Relaxed surfaces of Rh3Bi2Se2 (C2/m)

Miller indices refer to the conventional cell with roughly a = 11.4 Å, b = 8.3 Å, c = 8.2 Å, beta = 133.1°. A slab's termination, or an adsorbate's site, needn't be the most stable one. Unless it was free, the lattice is the bulk crystal's, which may come from another functional.

A (001) slab with H added as an adsorbate (8 Bi, 1 H, 12 Rh and 8 Se atoms), relaxed in r2SCAN with the first 14 atoms held:
29
Lattice="7.1098 0 0 -2.1403 6.78 0 0 0 24.5278" pbc="T T F"
Se 2.425 1.045 5.883
Se 4.703 4.153 5.883
Bi 5.911 0.879 6.5
Bi 1.227 4.312 6.472
Rh -1.044 5.977 6.631
Rh 3.48 0.064 7.876
Rh 1.243 1.85 7.874
Rh 5.956 3.442 7.876
Rh 3.579 5.038 7.874
Rh 5.866 0.912 9.202
Bi 3.588 2.581 9.302
Bi -1.092 6.012 9.29
Se 0.135 2.778 9.833
Se 2.361 5.815 9.833
Se 2.151 0.758 12.153
Se 4.893 4.498 12.153
Bi 5.82 0.943 12.684
Rh 3.558 2.601 12.799
Bi 1.267 4.28 12.76
Rh 3.441 0.001 14.057
Rh 1.085 1.65 14.148
Rh 6.003 3.496 14.058
Rh 3.72 5.245 14.148
Bi 3.467 2.668 15.467
Bi -1.122 6.031 15.547
Rh 1.074 4.422 15.619
Se -0.226 2.443 16.074
Se 2.569 6.258 16.074
H 1.595 4.04 17.058

A (001) slab (8 Bi, 12 Rh and 8 Se atoms), relaxed in r2SCAN with the first 14 atoms held:
28
Lattice="7.1098 0 0 -2.1403 6.78 0 0 0 24.5278" pbc="T T F"
Se 2.425 1.045 5.883
Se 4.703 4.153 5.883
Bi 5.911 0.879 6.5
Bi 1.227 4.312 6.472
Rh -1.044 5.977 6.631
Rh 3.48 0.064 7.876
Rh 1.243 1.85 7.874
Rh 5.956 3.442 7.876
Rh 3.579 5.038 7.874
Rh 5.866 0.912 9.202
Bi 3.588 2.581 9.302
Bi -1.092 6.012 9.29
Se 0.135 2.778 9.833
Se 2.361 5.815 9.833
Se 2.148 0.76 12.202
Se 4.892 4.503 12.202
Bi 5.807 0.955 12.73
Bi 1.243 4.3 12.735
Rh 3.536 2.619 12.839
Rh 3.426 0.105 14.169
Rh 1.041 1.712 14.153
Rh 5.9 3.481 14.169
Rh 3.651 5.272 14.153
Rh 1.189 4.34 15.397
Bi 3.488 2.654 15.542
Bi -1.084 6.006 15.555
Se -0.141 2.495 16.152
Se 2.548 6.163 16.152

A (001) slab with CO added as an adsorbate (8 Bi, 1 C, 1 O, 12 Rh and 8 Se atoms), relaxed in r2SCAN with the first 14 atoms held:
30
Lattice="7.1098 0 0 -2.1403 6.78 0 0 0 24.5278" pbc="T T F"
Se 2.425 1.045 5.883
Se 4.703 4.153 5.883
Bi 5.911 0.879 6.5
Bi 1.227 4.312 6.472
Rh -1.044 5.977 6.631
Rh 3.48 0.064 7.876
Rh 1.243 1.85 7.874
Rh 5.956 3.442 7.876
Rh 3.579 5.038 7.874
Rh 5.866 0.912 9.202
Bi 3.588 2.581 9.302
Bi -1.092 6.012 9.29
Se 0.135 2.778 9.833
Se 2.361 5.815 9.833
Se 2.103 0.824 12.164
Se 4.823 4.535 12.164
Bi 5.757 0.999 12.668
Bi 1.145 4.379 12.829
Rh 3.552 2.614 12.856
Rh 0.955 1.772 14.076
Rh 3.574 5.345 14.076
Rh 3.263 0.076 14.166
Rh 5.886 3.655 14.166
Bi 3.385 2.737 15.497
Bi -1.272 6.151 15.54
Rh 0.929 4.538 15.988
Se -0.32 2.431 16.055
Se 2.561 6.363 16.055
C 0.875 4.577 17.826
O 0.809 4.625 18.969

A (001) slab with O2H added as an adsorbate (8 Bi, 1 H, 2 O, 12 Rh and 8 Se atoms), relaxed in r2SCAN with the first 14 atoms held:
31
Lattice="7.1098 0 0 -2.1403 6.78 0 0 0 24.5278" pbc="T T F"
Se 2.425 1.045 5.883
Se 4.703 4.153 5.883
Bi 5.911 0.879 6.5
Bi 1.227 4.312 6.472
Rh -1.044 5.977 6.631
Rh 3.48 0.064 7.876
Rh 1.243 1.85 7.874
Rh 5.956 3.442 7.876
Rh 3.579 5.038 7.874
Rh 5.866 0.912 9.202
Bi 3.588 2.581 9.302
Bi -1.092 6.012 9.29
Se 0.135 2.778 9.833
Se 2.361 5.815 9.833
Se 2.152 0.73 12.169
Se 4.929 4.504 12.175
Bi 5.805 0.958 12.683
Bi 1.258 4.29 12.667
Rh 3.516 2.635 12.754
Rh 3.533 0.148 14.114
Rh 1.144 1.782 14.146
Rh 5.894 3.366 14.13
Rh 3.602 5.158 14.136
Rh 1.128 4.379 15.331
Bi -1.122 6.023 15.348
Bi 3.509 2.662 15.535
Se -0.115 2.487 16.127
Se 2.54 6.148 16.115
O -1.419 6.192 17.5
O 5.206 4.891 17.905
H -1.107 4.512 18.304
